Relaxed surfaces of MgTi3Zn2Ga10 (P4/mmm)

Miller indices refer to the conventional cell with roughly a = 5.6 Å, c = 7.9 Å. A slab's termination, or an adsorbate's site, needn't be the most stable one. Unless it was free, the lattice is the bulk crystal's, which may come from another functional.

A (101) slab (20 Ga, 2 Mg, 6 Ti and 4 Zn atoms), relaxed in RPBE with the first 16 atoms held:
32
Lattice="5.7592 0 0 0 9.8721 0 0 0 21.7891" pbc="T T F"
Ga 1.453 2.321 9.668
Ga 4.306 2.321 9.668
Ga 0 4.832 9.715
Ti 2.88 4.832 9.715
Ti 0 9.768 9.715
Zn 2.88 9.768 9.715
Ga 1.453 7.343 9.761
Ga 4.306 7.343 9.761
Ga 1.453 0.626 12.028
Ga 4.306 0.626 12.028
Mg 0 3.152 12.053
Ga 2.88 3.152 12.053
Ga 1.453 5.679 12.079
Ga 4.306 5.679 12.079
Zn 0 8.088 12.053
Ti 2.88 8.088 12.053
Zn 0 1.541 7.141
Ga 1.488 3.906 7.121
Ga 4.271 3.906 7.121
Mg 0 6.522 7.117
Ga 1.49 9.072 7.222
Ga 4.269 9.072 7.222
Ga 2.88 6.478 7.298
Ti 2.88 1.553 7.485
Ti 2.88 1.48 14.15
Ti 0 6.409 14.178
Ga 1.444 8.851 14.543
Ga 4.315 8.851 14.543
Ga 0 1.443 14.63
Zn 2.88 6.417 14.579
Ga 1.471 4.002 14.672
Ga 4.289 4.002 14.672

A (101) slab (20 Ga, 2 Mg, 6 Ti and 4 Zn atoms), relaxed in RPBE with the first 16 atoms held:
32
Lattice="5.7592 0 0 0 9.8721 0 0 0 21.7891" pbc="T T F"
Zn 0 1.541 5.891
Ga 1.488 3.906 5.871
Ga 4.271 3.906 5.871
Mg 0 6.522 5.867
Ga 2.88 6.478 6.048
Ga 1.49 9.072 5.972
Ga 4.269 9.072 5.972
Ti 2.88 1.553 6.235
Ga 1.453 2.321 8.418
Ga 4.306 2.321 8.418
Ga 0 4.832 8.465
Ti 2.88 4.832 8.465
Ga 1.453 7.343 8.511
Ga 4.306 7.343 8.511
Ti 0 9.768 8.465
Zn 2.88 9.768 8.465
Ga 1.413 0.578 10.777
Ga 4.346 0.578 10.777
Ga 2.88 3.209 10.782
Ga 1.486 5.68 10.824
Ga 4.274 5.68 10.824
Zn 0 8.12 10.832
Ti 2.88 8.095 10.808
Mg 0 3.127 11.011
Ti 2.88 1.489 12.871
Ti 0 6.393 12.923
Zn 2.88 6.42 13.341
Ga 1.448 8.841 13.299
Ga 4.311 8.841 13.299
Ga 0 1.403 13.428
Ga 1.485 4.01 13.461
Ga 4.274 4.01 13.461

A (101) slab (20 Ga, 2 Mg, 6 Ti and 4 Zn atoms), relaxed in RPBE with the first 16 atoms held:
32
Lattice="5.7592 0 0 0 9.8721 0 0 0 21.7891" pbc="T T F"
Ga 0 1.443 5.909
Ga 1.471 4.002 5.867
Ga 4.289 4.002 5.867
Zn 2.88 6.417 5.96
Ga 1.444 8.851 5.996
Ga 4.315 8.851 5.996
Ti 2.88 1.48 6.389
Ti 0 6.409 6.361
Ga 1.453 0.626 8.511
Ga 4.306 0.626 8.511
Mg 0 3.152 8.486
Ga 2.88 3.152 8.486
Ga 1.453 5.679 8.46
Ga 4.306 5.679 8.46
Zn 0 8.088 8.486
Ti 2.88 8.088 8.486
Ti 2.88 4.813 10.652
Ti 0 9.8 10.722
Ga 1.461 7.344 10.896
Ga 4.298 7.344 10.896
Zn 2.88 9.747 10.879
Ga 1.437 2.362 10.956
Ga 4.323 2.362 10.956
Ga 0 4.864 11.025
Ti 2.88 1.559 13.104
Ga 2.88 6.429 13.297
Zn 0 1.546 13.422
Ga 1.463 9.084 13.351
Ga 4.297 9.084 13.351
Ga 1.502 3.945 13.46
Ga 4.257 3.945 13.46
Mg 0 6.558 13.597

A (101) slab with H added as an adsorbate (20 Ga, 1 H, 2 Mg, 6 Ti and 4 Zn atoms), relaxed in RPBE with the first 16 atoms held:
33
Lattice="5.7592 0 0 0 9.8721 0 0 0 21.7891" pbc="T T F"
Ga 0 1.443 5.909
Ga 1.471 4.002 5.867
Ga 4.289 4.002 5.867
Zn 2.88 6.417 5.96
Ga 1.444 8.851 5.996
Ga 4.315 8.851 5.996
Ti 2.88 1.48 6.389
Ti 0 6.409 6.361
Ga 1.453 0.626 8.511
Ga 4.306 0.626 8.511
Mg 0 3.152 8.486
Ga 2.88 3.152 8.486
Ga 1.453 5.679 8.46
Ga 4.306 5.679 8.46
Zn 0 8.088 8.486
Ti 2.88 8.088 8.486
Ti 2.876 4.813 10.642
Ti 5.743 9.801 10.747
Ga 4.312 7.322 10.837
Ga 1.453 7.355 10.878
Zn 2.859 9.751 10.871
Ga 1.519 2.349 10.966
Ga 4.389 2.383 11.003
Ga 0.02 4.861 11.009
Ti 3.053 1.481 13.181
Ga 2.915 6.397 13.206
Ga 4.349 8.901 13.184
Zn 0.186 1.487 13.393
Ga 1.55 9.012 13.405
Ga 1.565 3.895 13.465
Ga 4.282 4.015 13.468
Mg 0.07 6.484 13.627
H 4.514 1.338 14.385

A (101) slab with H added as an adsorbate (20 Ga, 1 H, 2 Mg, 6 Ti and 4 Zn atoms), relaxed in RPBE with the first 16 atoms held:
33
Lattice="5.7592 0 0 0 9.8721 0 0 0 21.7891" pbc="T T F"
Zn 0 1.541 5.891
Ga 1.488 3.906 5.871
Ga 4.271 3.906 5.871
Mg 0 6.522 5.867
Ga 2.88 6.478 6.048
Ga 1.49 9.072 5.972
Ga 4.269 9.072 5.972
Ti 2.88 1.553 6.235
Ga 1.453 2.321 8.418
Ga 4.306 2.321 8.418
Ga 0 4.832 8.465
Ti 2.88 4.832 8.465
Ga 1.453 7.343 8.511
Ga 4.306 7.343 8.511
Ti 0 9.768 8.465
Zn 2.88 9.768 8.465
Ga 1.429 0.601 10.729
Ga 4.348 0.565 10.781
Ga 2.853 3.21 10.769
Ga 4.315 5.703 10.82
Ti 2.869 8.095 10.823
Zn 5.747 8.11 10.83
Ga 1.51 5.675 10.857
Mg 5.712 3.121 10.953
Ti 2.892 1.507 12.858
Ti 0.062 6.418 12.989
Ga 1.429 8.981 13.18
Zn 2.984 6.423 13.348
Ga 5.717 1.441 13.42
Ga 1.451 3.902 13.391
Ga 4.271 4.018 13.449
Ga 4.31 8.855 13.359
H 1.472 6.622 14.245

A (101) slab with H added as an adsorbate (20 Ga, 1 H, 2 Mg, 6 Ti and 4 Zn atoms), relaxed in RPBE with the first 16 atoms held:
33
Lattice="5.7592 0 0 0 9.8721 0 0 0 21.7891" pbc="T T F"
Zn 0 1.541 5.891
Ga 1.488 3.906 5.871
Ga 4.271 3.906 5.871
Mg 0 6.522 5.867
Ga 2.88 6.478 6.048
Ga 1.49 9.072 5.972
Ga 4.269 9.072 5.972
Ti 2.88 1.553 6.235
Ga 1.453 2.321 8.418
Ga 4.306 2.321 8.418
Ga 0 4.832 8.465
Ti 2.88 4.832 8.465
Ga 1.453 7.343 8.511
Ga 4.306 7.343 8.511
Ti 0 9.768 8.465
Zn 2.88 9.768 8.465
Ga 4.319 0.603 10.75
Ga 1.375 0.565 10.806
Ga 2.865 3.19 10.801
Ga 1.501 5.685 10.801
Ga 4.273 5.68 10.803
Ti 2.899 8.108 10.839
Zn 5.758 8.087 10.783
Mg 5.755 3.175 10.944
Ti 2.835 1.406 12.914
Ti 0.019 6.327 12.9
Ga 1.474 8.643 13.243
Ga 4.436 8.792 13.214
Zn 2.918 6.348 13.346
Ga 5.633 1.514 13.354
Ga 1.479 3.953 13.467
Ga 4.253 3.976 13.472
H 1.885 0.233 14.145

A (101) slab with H added as an adsorbate (20 Ga, 1 H, 2 Mg, 6 Ti and 4 Zn atoms), relaxed in RPBE with the first 16 atoms held:
33
Lattice="5.7592 0 0 0 9.8721 0 0 0 21.7891" pbc="T T F"
Zn 0 1.541 5.891
Ga 1.488 3.906 5.871
Ga 4.271 3.906 5.871
Mg 0 6.522 5.867
Ga 2.88 6.478 6.048
Ga 1.49 9.072 5.972
Ga 4.269 9.072 5.972
Ti 2.88 1.553 6.235
Ga 1.453 2.321 8.418
Ga 4.306 2.321 8.418
Ga 0 4.832 8.465
Ti 2.88 4.832 8.465
Ga 1.453 7.343 8.511
Ga 4.306 7.343 8.511
Ti 0 9.768 8.465
Zn 2.88 9.768 8.465
Ga 1.413 0.59 10.782
Ga 4.346 0.59 10.782
Ga 2.88 3.211 10.808
Ga 1.49 5.694 10.811
Ga 4.269 5.694 10.811
Zn 0 8.09 10.763
Ti 2.88 8.109 10.817
Mg 0 3.171 10.965
Ti 2.88 1.43 12.936
Ti 0 6.378 12.908
Ga 1.391 8.807 13.226
Ga 4.368 8.807 13.226
Zn 2.88 6.416 13.328
Ga 0 1.487 13.417
Ga 1.496 3.991 13.471
Ga 4.263 3.991 13.471
H 2.88 9.788 14.124
